Relaxed crystal structures

Rh2OS2 (R-3m), relaxed in r2SCAN+rVV10:
{"group": "R-3m", "cell": {"a": 3.262, "c": 23.783}, "sites": [["Rh", "6c", 0, 0, 0.3901], ["O", "3a", 0, 0, 0], ["S", "6c", 0, 0, 0.2263]]}

Rh2OS2 (Pbcn), relaxed in r2SCAN+rVV10:
{"group": "Pbcn", "cell": {"a": 8.374, "b": 5.671, "c": 5.717}, "sites": [["Rh", "8d", 0.0985, 0.2402, 0.0207], ["S", "8d", 0.1554, 0.3904, 0.3868], ["O", "4c", 0, 0.9572, 0.25]]}

Rh2OS2 (C2/c), relaxed in r2SCAN+rVV10:
{"group": "C2/c", "cell": {"a": 9.912, "b": 5.65, "c": 5.803, "beta": 120.18}, "sites": [["Rh", "8f", 0.0917, 0.7623, 0.0503], ["S", "8f", 0.1537, 0.5992, 0.75], ["O", "4e", 0, 0.962, 0.25]]}

Rh2OS2 (P21/c), relaxed in r2SCAN+rVV10:
{"group": "P2_1/n", "cell": {"a": 5.726, "b": 6.003, "c": 7.96, "beta": 89.62}, "sites": [["Rh", "4e", 0.2471, 0.0419, 0.1141], ["Rh", "4e", 0.2675, 0.4661, 0.8952], ["O", "4e", 0.395, 0.3967, 0.1406], ["S", "4e", 0.3919, 0.1057, 0.8452], ["S", "4e", 0.9459, 0.2524, -0.0089]]}

Rh2OS2 (P21/m), relaxed in r2SCAN+rVV10:
{"group": "P2_1/m", "cell": {"a": 5.813, "b": 3.252, "c": 8.017, "beta": 92.82}, "sites": [["Rh", "2e", 0.2381, 0.75, -0.0169], ["Rh", "2e", 0.8999, 0.75, 0.6682], ["O", "2e", 0.03, 0.25, 0.8553], ["S", "2e", 0.4048, 0.25, 0.1395], ["S", "2e", 0.7769, 0.25, 0.4917]]}

Rh2OS2 (R3m), relaxed in r2SCAN+rVV10:
{"group": "R3m", "cell": {"a": 3.319, "c": 24.808}, "sites": [["S", "3a", 0, 0, 0], ["Rh", "3a", 0, 0, 0.709], ["Rh", "3a", 0, 0, 0.4678], ["S", "3a", 0, 0, 0.1789], ["O", "3a", 0, 0, 0.2383]]}

Rh2OS2 (Ibca), relaxed in r2SCAN+rVV10:
{"group": "Ibca", "cell": {"a": 10.799, "b": 10.388, "c": 10.381}, "sites": [["Rh", "8b", 0.25, 0.25, 0.25], ["Rh", "8c", 0.4542, 0, 0.25], ["Rh", "8d", 0.25, 0.45, 0], ["Rh", "8e", 0, 0.25, 0.4901], ["O", "16f", 0.3921, 0.1594, 0.3673], ["S", "16f", 0.3941, 0.3853, 0.1484], ["S", "16f", 0.1591, 0.3878, 0.4023]]}

Rh2OS2 (P2/c), relaxed in r2SCAN+rVV10:
{"group": "P2/c", "cell": {"a": 7.951, "b": 5.73, "c": 5.993, "beta": 92.06}, "sites": [["Rh", "4g", 0.1022, 0.2693, 0.041], ["Rh", "4g", 0.3817, 0.2547, 0.5309], ["O", "4g", 0.139, 0.4033, 0.3938], ["S", "4g", 0.3437, 0.1177, 0.8945], ["S", "2e", 0, 0.9503, 0.25], ["S", "2f", 0.5, 0.5552, 0.75]]}

Rh2OS2 (P-3c1), relaxed in r2SCAN+rVV10:
{"group": "P-3c1", "cell": {"a": 5.708, "c": 15.096}, "sites": [["Rh", "4c", 0, 0, 0.1597], ["Rh", "4d", "2/3", "1/3", 0.1904], ["Rh", "4d", "2/3", "1/3", 0.4813], ["O", "6f", 0.2865, 0, 0.25], ["S", "12g", 0.6361, 0.6694, 0.9086]]}

Rh2OS2 (P3221), relaxed in r2SCAN+rVV10:
{"group": "P3_221", "cell": {"a": 5.859, "c": 6.922}, "sites": [["Rh", "6c", 0.0123, 0.3002, 0.567], ["O", "3a", 0.0739, 0, "2/3"], ["S", "3a", 0.5762, 0, "2/3"], ["S", "3b", 0.5277, 0, "1/6"]]}
